Relaxed structures: amorphous Si80H20 at 2.286 g/cm³

A learned potential made each cell by melting and quenching, and DFT then relaxed it at 0 K.

A cell of the glass, at a fixed density (H24Si95), relaxed in r2SCAN+rVV10:
119
Lattice="12.5054 0 0 0 12.5054 0 0 0 12.5054" pbc="T T T"
H 4.739 3.406 0.113
Si 8.172 10.911 0.107
Si 4.486 4.859 0.259
Si 9.758 7.752 0.387
H 11.59 11.476 0.49
Si 0.489 4.686 0.571
H 7.542 12.161 0.619
H 3.505 1.682 0.739
Si 0.151 12.495 0.683
H 0.837 9.976 0.817
H 4.881 12.182 0.78
H 6.21 2.459 0.864
Si 8.843 4.139 0.948
Si 11.466 6.404 1.225
Si 1.626 8.804 1.249
H 1.32 11.845 1.302
H 12.128 1.005 1.647
Si 4.96 7.97 1.616
Si 8.822 9.374 1.746
H 6.242 10.441 1.755
Si 7.194 2.693 1.941
Si 9.287 1.399 1.976
Si 5.447 11.664 2.035
H 9.059 12.441 2.06
Si 4.128 5.862 2.336
H 4.372 2.926 2.392
H 1.791 2.618 2.613
Si 10.081 5.195 2.556
Si 0.357 7.516 2.632
H 10.828 11.367 2.617
Si 1.015 3.917 2.654
Si 7.043 8.196 2.658
Si 3.359 9.152 2.788
Si 6.379 0.825 3.248
Si 2.435 0.634 3.343
Si 8.166 6.248 3.336
Si 1.971 5.978 3.351
Si 10.239 10.244 3.379
Si 4.326 1.943 3.528
Si 7.017 4.29 3.623
Si 3.771 11.295 3.619
Si 11.507 3.874 3.781
Si 10.213 2.014 4.032
H 12.006 11.994 4.015
Si 11.973 8.895 4.25
Si 5.033 5.185 4.384
H 1.508 11.068 4.546
Si 6.269 8.902 4.75
Si 11.703 0.51 5.049
Si 2.906 8.078 4.953
Si 8.393 3.116 5.071
Si 7.093 12.281 5.17
Si 1.4 9.801 5.332
Si 9.016 10.874 5.291
Si 1.397 1.146 5.38
Si 4.193 3.291 5.389
Si 5.217 10.857 5.418
Si 1.501 5.297 5.536
Si 8.64 6.786 5.519
Si 10.873 7.318 5.477
Si 5.059 7.159 5.602
Si 11.651 5.17 5.694
Si 2.039 3.194 6.17
Si 8.046 8.908 6.164
Si 9.38 4.726 6.381
Si 7.367 1.645 6.537
Si 10.524 11.939 6.699
Si 1.966 7.04 6.95
Si 5.254 2.415 7.2
Si 1.852 0.164 7.45
Si 1.291 10.403 7.547
Si 10.858 8.103 7.627
Si 9.261 1.06 7.742
Si 4.89 10.939 7.766
Si 5.693 6.895 7.865
Si 11.541 10.306 8.04
Si 4.1 0.584 8.073
Si 9.821 3.289 8.151
Si 11.85 4.529 8.152
Si 0.126 6.858 8.325
Si 7.364 8.527 8.336
Si 1.307 3.383 8.369
Si 3.493 6.79 8.663
H 11.652 1.181 8.891
Si 3.052 10.198 9.043
Si 0.633 1.252 9.084
Si 6.791 10.626 9.093
Si 4.658 3.566 9.19
Si 9.247 7.427 9.176
Si 6.317 5.134 9.293
Si 8.268 12.433 9.48
Si 8.034 3.627 9.589
Si 2.722 4.761 9.568
H 2.79 11.385 9.922
Si 4.679 1.478 10.183
Si 11.41 10.433 10.338
Si 3.385 8.357 10.35
Si 7.009 1.619 10.487
Si 11.558 4.909 10.456
Si 9.288 5.386 10.455
Si 12.451 7.061 10.63
Si 10.557 8.372 10.845
H 0.248 10.638 10.958
Si 9.745 11.765 11.128
H 9.203 2.071 11.274
Si 6.324 10.218 11.328
Si 0.958 1.264 11.375
Si 6.068 6.086 11.466
H 10.441 0.449 11.697
H 5.241 11.185 11.666
Si 12.071 3.071 11.774
Si 2.403 5.293 11.848
Si 1.856 7.558 11.815
Si 5.234 8.225 11.765
Si 3.209 1.043 11.94
H 7.178 1.512 11.954
H 3.18 12.069 12.123
Si 8.205 6.076 12.378
Si 9.993 2.421 12.48

A cell of the glass, at a fixed density (H24Si95), relaxed in r2SCAN+rVV10:
119
Lattice="12.5054 0 0 0 12.5054 0 0 0 12.5054" pbc="T T T"
Si 7.581 1.538 0.123
Si 3.92 3.058 0.099
Si 0.363 7.095 0.209
Si 4.68 11.731 0.189
Si 9.899 2.1 0.337
Si 0.189 4.628 0.31
Si 3.785 7.722 0.305
Si 11.678 0.553 0.428
Si 3.047 9.938 0.364
Si 8.685 10.541 0.383
Si 6.234 3.432 0.527
Si 9.254 5.834 0.494
Si 7.136 9.01 1.096
Si 1.966 3.441 1.3
Si 10.629 4.14 1.293
Si 10.313 11.636 1.668
Si 0.722 1.53 1.892
Si 8.234 7.221 2.054
Si 4.474 0.22 2.245
Si 4.148 6.686 2.414
H 5.341 1.417 2.483
H 8.419 4.085 2.501
Si 12.502 7.159 2.499
Si 6.924 4.024 2.639
Si 2.611 10.3 2.594
H 7.28 11.654 2.604
Si 2.246 0.064 2.713
Si 9.815 1.11 2.786
Si 2.768 4.804 2.996
Si 10.305 7.959 2.976
Si 6.714 10.303 2.957
Si 6.377 6.22 3.147
Si 11.216 10.152 3.148
H 3.678 7.724 3.397
Si 0.804 9.092 3.378
Si 11.253 4.108 3.535
Si 11.801 1.884 3.685
Si 4.625 10.913 3.68
Si 0.674 5.386 3.817
Si 6.82 2.665 4.472
H 1.882 2.517 4.625
Si 8.614 1.269 4.779
Si 3.105 3.368 4.77
Si 7.922 9.634 4.808
Si 2.006 12.19 4.987
Si 9.705 8.181 5.173
Si 10.995 11.286 5.199
Si 4.849 2.017 5.377
H 7.24 3.788 5.383
Si 5.861 6.593 5.383
Si 12.45 0.563 5.494
H 4.402 6.285 5.499
Si 4.254 12.314 5.5
Si 0.823 8.397 5.602
Si 10.437 4.561 5.702
Si 8.731 11.63 5.651
H 5.12 9.614 5.853
H 2.943 4.17 6.012
Si 0.184 4.932 6.094
H 3.523 9.807 6.143
Si 2.09 10.181 6.103
Si 6.299 8.776 6.193
Si 11.377 9.349 6.307
H 0.72 3.572 6.398
H 2.764 6.164 6.471
Si 9.229 6.379 6.501
Si 9.642 2.537 6.567
H 4.953 2.416 6.802
H 4.726 11.713 6.767
Si 7.121 5.587 7.007
Si 1.445 6.613 7.009
H 4.1 8.245 7.184
H 6.576 0.005 7.548
H 6.703 2.466 7.631
Si 7.797 3.469 7.648
H 3.07 1.576 7.711
Si 7.743 11.601 7.745
Si 0.157 0.462 7.788
H 3.924 3.926 7.931
Si 1.507 10.956 8.162
H 5.147 1.274 8.374
Si 10.644 1.434 8.424
H 1.648 4.797 8.41
Si 6.884 9.529 8.376
Si 10.002 7.197 8.51
Si 1.887 1.691 8.607
Si 4.185 7.799 8.598
Si 11.256 9.218 8.573
H 4.389 12.201 8.585
Si 5.783 6.128 8.815
Si 4.716 4.129 9.186
Si 2.02 7.35 9.185
Si 9.047 0.059 9.346
Si 3.475 11.325 9.338
Si 1.594 3.759 9.484
Si 0.846 9.263 9.583
Si 5.37 1.898 9.695
H 0.143 6.72 9.655
Si 8.326 8.227 9.71
Si 8.503 3.788 9.844
Si 5.012 9.588 9.828
Si 11.319 6.082 9.985
Si 10.689 11 9.986
Si 7.603 1.684 10.329
Si 10.404 2.67 10.422
Si 2.088 0.315 10.474
H 6.857 11.667 10.646
Si 12.175 4.046 10.668
Si 6.838 6.789 10.72
Si 3.245 4.478 10.929
Si 0.066 11.801 11.233
Si 9.714 9.331 11.255
Si 2.344 6.569 11.404
Si 4.002 1.073 11.453
Si 7.596 4.875 11.691
Si 5.704 8.439 11.806
Si 10.722 7.288 11.864
Si 0.899 9.697 11.911
Si 6.938 11.858 12.138

A cell of the glass, at a fixed density (H22Si91), relaxed in r2SCAN+rVV10:
113
Lattice="12.3258 0 0 0 12.3258 0 0 0 12.3258" pbc="T T T"
Si 6.23 7.412 0.029
Si 4.381 0.26 0.109
Si 9.644 8.445 0.219
Si 11.074 10.335 0.191
Si 2.344 11.298 0.345
H 10.679 1.988 0.35
Si 1.266 2.315 0.421
Si 0.554 8.94 0.397
Si 4.945 9.325 0.548
Si 3.63 2.417 0.676
Si 2.582 6.504 0.706
Si 0.334 5.898 1.036
H 6.989 6.597 1.011
Si 9.404 4.68 1.161
Si 2.77 8.873 1.284
Si 6.484 2.7 1.534
Si 1.047 0.377 1.674
H 10.261 0.643 1.725
Si 4.446 5.346 1.665
Si 7.992 11.206 1.805
Si 5.595 11.272 1.866
Si 11.232 11.866 1.88
Si 0.525 3.835 2.012
Si 8.369 8.928 2.114
Si 12.151 7.68 2.31
Si 7.667 4.39 2.72
Si 3.766 3.457 2.803
Si 10.739 3.768 2.848
Si 6.3 0.981 3.05
Si 6.07 6.012 3.25
Si 10.303 8.535 3.33
H 0.705 7.76 3.517
Si 2.805 8.827 3.618
Si 8.416 0.281 3.681
Si 6.738 8.254 3.658
Si 1.88 4.336 3.837
Si 4.941 9.854 3.777
Si 11.302 10.547 3.761
H 10.849 4.813 3.932
Si 1.445 0.401 3.979
Si 9.969 1.996 4.21
Si 4.925 2.232 4.349
Si 1.202 10.43 4.373
H 5.59 5.397 4.525
Si 2.424 6.577 4.529
Si 8.42 3.604 4.98
H 3.78 6.2 5.014
H 10.74 11.198 4.985
Si 3.425 0.723 5.157
Si 12.04 1.474 5.332
H 10.079 6.307 5.529
Si 10.153 7.802 5.511
Si 8.087 8.886 5.517
H 5.431 7.126 5.6
Si 8.262 11.261 5.595
Si 4.456 11.078 5.738
Si 1.133 3.267 5.851
Si 6.508 2.709 6.028
H 6.487 1.239 6.404
H 4.011 4.568 6.489
Si 1.355 6.81 6.605
Si 0.757 10.426 6.651
Si 11.986 8.364 6.885
Si 6.354 11.506 6.939
Si 2.548 1.757 7
Si 8.934 4.707 7.025
H 8.318 6.067 7.027
Si 5.253 7.514 7.016
Si 11.911 0.047 7.255
Si 6.709 9.232 7.325
Si 2.968 10.241 7.33
Si 5.054 3.977 7.415
Si 9.686 11.8 7.374
Si 0.731 4.761 7.602
H 1.593 0.812 7.676
Si 3.098 7.941 7.651
Si 7.642 3.198 8.294
Si 10.847 4.604 8.38
Si 5.916 5.864 8.443
Si 8.8 1.22 8.762
Si 3.724 2.649 8.791
H 7.294 5.915 8.954
Si 9.966 10.126 9.028
Si 6.676 0.111 9.094
Si 11.443 8.291 9.138
Si 7.952 9.094 9.209
Si 3.428 11.221 9.401
Si 1.918 4.005 9.527
H 5.046 6.014 9.637
Si 12.221 0.287 9.7
H 7.911 7.697 9.656
H 8.941 6.355 9.809
Si 10.449 2.817 9.864
Si 10.421 6.298 9.922
Si 3.174 7.748 9.943
Si 4.622 0.805 10.023
Si 1.051 8.703 10.438
Si 0.415 2.438 10.538
Si 6.791 10.572 10.466
Si 1.429 11.027 10.504
Si 6.759 3.535 10.576
Si 4.602 9.62 10.608
Si 10.292 11.63 10.767
Si 3.089 5.585 10.919
H 7.663 4.67 10.996
H 8.996 8.647 11.22
H 7.221 7.846 11.36
H 5.347 6.491 11.587
Si 4.789 4.184 11.92
Si 8.14 11.911 11.884
Si 7.575 1.853 11.995
Si 9.636 2.863 12.054
Si 10.63 6.295 12.264

A cell of the glass, at a fixed density (H24Si94), relaxed in r2SCAN+rVV10:
118
Lattice="12.4617 0 0 0 12.4617 0 0 0 12.4617" pbc="T T T"
Si 5.714 3.436 0.034
Si 3.657 11.944 0.019
Si 0.341 8.573 0.298
Si 7.561 4.985 0.503
Si 2.901 6.083 0.463
Si 1.235 2.403 0.703
Si 3.908 9.671 0.672
Si 8.398 1.368 0.914
Si 1.064 4.724 0.926
Si 9.602 6.166 1.133
H 5.976 11.397 1.498
Si 11.67 1.731 1.679
Si 4.954 2.011 1.714
Si 2.725 1.005 1.801
Si 6.384 6.307 2.036
Si 6.977 8.49 1.962
H 8.441 8.727 2.042
Si 1.272 11.609 1.997
Si 8.236 3.362 2.129
Si 9.882 10.824 2.253
Si 4.061 6.53 2.447
Si 6.06 0.057 2.491
Si 0.268 8.484 2.579
Si 8.348 0.079 2.907
Si 3.759 8.849 2.863
Si 11.727 12.191 2.895
Si 10.338 2.97 3.133
Si 1.204 4.781 3.239
H 6.944 5.781 3.314
Si 10.084 6.495 3.427
Si 10.634 8.838 3.444
Si 1.812 9.937 3.465
H 5.145 12.121 3.597
Si 4.624 2.89 3.778
Si 3.434 4.845 3.946
Si 5.813 9.027 3.873
Si 6.893 3.134 4.068
Si 11.536 4.675 4.073
Si 0.985 6.928 4.102
H 8.339 10.051 4.066
Si 2.834 1.483 4.299
Si 9.413 1.42 4.643
H 6.106 10.312 4.571
H 3.799 10.883 4.782
H 12.193 6.962 4.96
Si 11.109 12.27 5.182
Si 6.744 5.105 5.302
Si 8.828 6.102 5.353
Si 5.944 7.367 5.537
Si 8.646 10.048 5.512
Si 3.466 12.112 5.549
Si 11.055 9.81 5.636
H 7.178 0.485 5.724
Si 0.997 9.816 5.687
Si 2.01 7.751 6.064
H 4.693 0.061 6.268
Si 3.182 4.682 6.263
Si 2.353 2.51 6.424
Si 11.89 4.508 6.35
Si 8.042 8.015 6.392
H 4.39 9.777 6.649
Si 7.483 11.755 6.564
H 5.638 2.428 6.713
Si 8.943 2.583 6.686
Si 4.236 8.294 6.765
Si 6.795 3.359 6.918
H 6.189 11.119 6.913
Si 9.728 4.808 7.048
Si 1.269 5.755 7.04
Si 1.759 11.516 7.058
Si 12.215 0.244 7.203
H 3.248 1.7 7.317
Si 0.194 2.525 7.342
H 9.507 1.834 7.865
Si 11.125 9.104 8.038
H 5.296 0.465 8.126
Si 4.471 5.254 8.108
Si 8.995 8.183 8.497
Si 8.667 11.816 8.543
H 6.294 9.714 8.7
Si 10.967 11.411 8.834
Si 4.328 7.453 8.909
Si 6.277 4.09 9.039
Si 9.266 5.961 9.082
Si 2.721 10.924 9.112
Si 4.445 0.12 9.296
Si 1.025 5.362 9.32
Si 0.273 7.718 9.347
Si 7.636 9.876 9.344
H 8.278 0.459 9.457
Si 12.419 3.222 9.568
H 5.583 2.907 9.659
Si 3.149 4.426 9.741
H 10.569 5.833 9.804
Si 2.455 8.582 9.761
Si 3.378 2.108 10.187
H 7.762 2.013 10.46
H 9.286 3.706 10.463
Si 7.468 5.491 10.504
Si 5.74 7.044 10.794
Si 1.224 1.721 10.92
Si 10.624 3.373 11.038
Si 1.791 11.895 10.996
Si 11.526 7.311 11.329
H 8.348 7.726 11.325
Si 10.908 11.73 11.268
Si 5.642 12.253 11.255
H 4.079 2.172 11.527
Si 4.432 5.167 11.52
Si 7.187 10.517 11.504
Si 6.893 1.678 11.626
Si 2.473 8.218 12.068
Si 10.413 1.378 12.235
Si 9.537 8.086 12.158
Si 11.416 5.195 12.397
Si 5.932 8.817 12.378
Si 9.345 10.431 12.427
Si 0.311 10.862 12.396

A cell of the glass, at a fixed density (H24Si95), relaxed in r2SCAN+rVV10:
119
Lattice="12.5054 0 0 0 12.5054 0 0 0 12.5054" pbc="T T T"
Si 1.727 1.909 0.007
Si 10.361 7.384 0.078
Si 7.049 7.295 0.247
Si 0.146 7.024 0.279
Si 9.442 5.168 0.558
Si 7.565 11.192 0.613
H 1.316 11.484 0.704
H 3.336 11.7 0.745
Si 0.451 0.168 0.829
H 2.935 2.282 0.799
H 3.138 5.899 0.808
Si 5.821 4.053 1.134
H 0.285 9.828 1.055
H 6.033 2.603 1.394
H 2.377 8.703 1.376
Si 7.727 9.036 1.535
Si 7.45 5.541 1.716
Si 11.337 4.42 1.765
Si 3.823 8.718 1.753
Si 8.92 1.931 1.949
H 4.404 0.764 2.065
Si 9.952 8.604 2.067
H 1.593 5.163 2.306
Si 0.393 6.027 2.322
H 4.057 10.062 2.351
H 3.024 4.139 2.64
Si 4.35 4.797 2.723
Si 10.182 10.855 2.732
Si 7.994 11.578 2.842
Si 12.006 12.248 2.854
H 1.696 2.668 2.952
Si 9.735 3.666 3.221
Si 3.994 7.001 3.297
H 12.208 8.711 3.297
Si 5.054 0.558 3.39
H 2.518 6.759 3.351
H 0.576 11.385 3.441
Si 7.342 1.19 3.473
Si 6.822 9.627 3.593
Si 8.327 5.446 3.897
H 6.854 3.57 3.973
Si 9.571 7.333 3.969
Si 0.205 7.533 4.056
Si 0.969 2.867 4.234
H 2.126 10.123 4.219
H 0.401 4.247 4.287
Si 5.145 10.985 4.4
Si 11.83 1.274 4.547
Si 5.472 3.875 4.479
H 1.48 7.972 4.66
H 2.415 12.344 4.764
H 0.276 9.887 4.865
Si 9.81 10.615 5.015
Si 4.455 1.947 5.122
Si 8.333 8.873 5.145
Si 10.273 2.778 5.233
Si 3.223 9.945 5.202
Si 3.946 7.788 5.474
Si 8.236 1.743 5.632
Si 11.135 6.806 5.598
H 1.388 5.859 5.808
Si 2.425 2.496 5.972
Si 11.867 10.275 5.954
Si 2.182 0.209 6.201
Si 8.543 12.054 6.323
Si 12.446 12.465 6.326
Si 11.26 4.557 6.419
Si 7.892 5.655 6.357
Si 6.244 11.599 6.384
Si 5.759 4.779 6.532
Si 2.319 6.661 6.66
Si 6.72 2.719 7.131
Si 7.662 7.871 7.077
Si 5.189 1.04 7.174
Si 5.405 8.121 7.243
Si 11.473 8.434 7.261
Si 2.972 10.871 7.372
Si 3.777 5.232 7.742
Si 5.17 10.315 7.942
Si 9.507 4.577 8.017
Si 2.519 3.359 8.11
Si 11.518 0.667 8.248
Si 0.263 4.136 8.218
Si 0.969 7.866 8.231
Si 9.692 11.774 8.315
Si 10.24 9.528 8.943
Si 11.022 2.802 8.98
Si 7.651 3.558 9.026
Si 4.856 6.758 9.045
Si 1.438 10.088 8.965
Si 3.795 1.608 9.061
Si 8.073 8.744 9.206
Si 0.014 6.122 9.437
Si 6.632 10.564 9.713
Si 10.183 5.923 9.819
Si 0.307 12.06 9.808
Si 6.543 5.429 9.988
Si 8.218 12.264 9.981
Si 2.318 0.583 10.58
Si 7.533 1.93 10.663
Si 8.178 6.956 10.687
H 10.354 4.821 10.836
Si 3.648 7.662 10.813
Si 5.2 2.178 10.857
Si 2.35 9.59 11.014
Si 10.902 2.302 11.249
Si 10.688 9.351 11.237
Si 0.886 5.352 11.409
Si 5.069 4.401 11.496
Si 11.387 0.051 11.649
Si 9.432 11.291 11.748
Si 3.122 5.663 11.833
Si 5.71 10.636 11.802
Si 3.529 11.451 11.797
H 4.766 1.336 12.016
Si 0.362 9.227 12.204
Si 8.903 2.875 12.331
Si 0.009 3.467 12.423
Si 5.12 8.451 12.361

A cell of the glass, at a fixed density (H22Si91), relaxed in r2SCAN+rVV10:
113
Lattice="12.3258 0 0 0 12.3258 0 0 0 12.3258" pbc="T T T"
Si 10.132 6.597 0.014
Si 1.523 5.013 0.061
Si 5.906 2.89 0.604
Si 6.406 7.074 0.634
Si 0.602 1.563 0.729
Si 6.851 0.833 0.751
Si 7.586 8.987 1.227
Si 9.061 3.247 1.299
Si 11.34 3.144 1.41
Si 0.796 9.109 1.472
Si 5.199 11.856 1.73
Si 2.804 7.906 1.787
Si 10.029 12.067 1.827
Si 2.164 5.709 2.134
Si 10.209 6.628 2.333
Si 8.409 1.322 2.362
Si 6.378 5.98 2.682
Si 1.568 1.247 2.775
Si 5.135 2.759 2.824
Si 8.524 5.006 2.769
Si 6.542 10.365 2.772
Si 9.007 8.484 3.009
Si 3.857 0.803 3.123
Si 4.268 4.861 3.086
Si 12.316 5.957 3.217
Si 11.853 0.097 3.311
Si 8.792 10.775 3.351
Si 0.268 10.249 3.47
Si 11.695 3.771 3.618
Si 3.558 8.32 3.92
Si 7.083 2.208 4.083
Si 7.295 7.502 4.196
Si 1.406 2.999 4.315
Si 5.658 9.055 4.458
Si 2.31 10.162 4.562
Si 8.188 4.067 4.867
Si 3.124 4.529 5.043
Si 10.651 0.713 5.221
Si 10.206 3.001 5.2
Si 0.365 7.064 5.197
Si 3.267 12.175 5.195
H 10.242 8.908 5.334
Si 11.716 9.139 5.283
H 7.857 6.927 5.441
Si 2.637 6.812 5.49
Si 8.79 11.642 5.499
H 1.931 9.663 5.93
Si 7.198 0.948 6.034
Si 1.684 1.388 5.989
H 5.762 5.781 5.974
Si 3.421 2.808 6.608
Si 6.964 5.145 6.6
H 9.928 6.715 6.572
H 9.038 10.678 6.603
Si 5.515 9.527 6.703
Si 11.306 6.211 6.78
H 3.138 7.37 6.771
Si 12.109 0.361 6.944
H 8.813 8.451 6.905
Si 11.136 3.945 7.042
H 6.809 10.13 7.099
Si 5.363 1.723 7.236
Si 12.244 10.344 7.227
Si 3.949 11.157 7.226
H 0.151 3.38 7.376
H 7.751 6.164 7.354
H 5.386 8.227 7.421
H 1.558 6.788 7.949
Si 8.476 1.309 8.022
Si 6.284 3.599 8.177
H 4.34 6.846 8.328
Si 1.885 10.876 8.317
Si 2.654 3.9 8.437
Si 8.952 8.655 8.367
Si 10.476 0.336 8.643
Si 0.259 6.632 8.66
Si 5.024 0.11 8.823
Si 10.538 10.325 8.846
H 7.62 10.723 8.841
H 7.588 8.711 8.931
Si 9.917 4.29 8.959
H 9.613 7.474 8.971
Si 3.575 5.866 9.134
H 0.316 5.272 9.286
H 9.92 5.74 9.295
Si 7.264 12.094 9.257
Si 8.073 3.092 9.497
Si 1.5 0.434 9.718
Si 1.11 2.72 9.671
Si 4.681 4.002 9.714
H 5.613 9.495 10.011
H 7.714 6.556 10.118
Si 2.26 9.651 10.211
Si 11.303 3.261 10.453
Si 0.908 7.848 10.497
Si 3.697 0.538 10.625
H 8.155 9.448 10.731
Si 10.339 1.13 10.847
Si 4.451 9.463 10.949
Si 2.67 6.475 11.092
Si 10.906 10.239 11.178
Si 8.2 0.107 11.366
Si 4.213 2.618 11.458
Si 7.94 6.101 11.516
Si 0 12.17 11.494
Si 1.991 2.891 11.795
Si 7.748 3.782 11.765
Si 8.688 10.245 11.893
Si 11.705 8.305 12.115
Si 11.586 4.804 12.164
Si 4.257 7.629 12.302
Si 1.692 10.653 12.303
Si 3.933 11.267 12.279
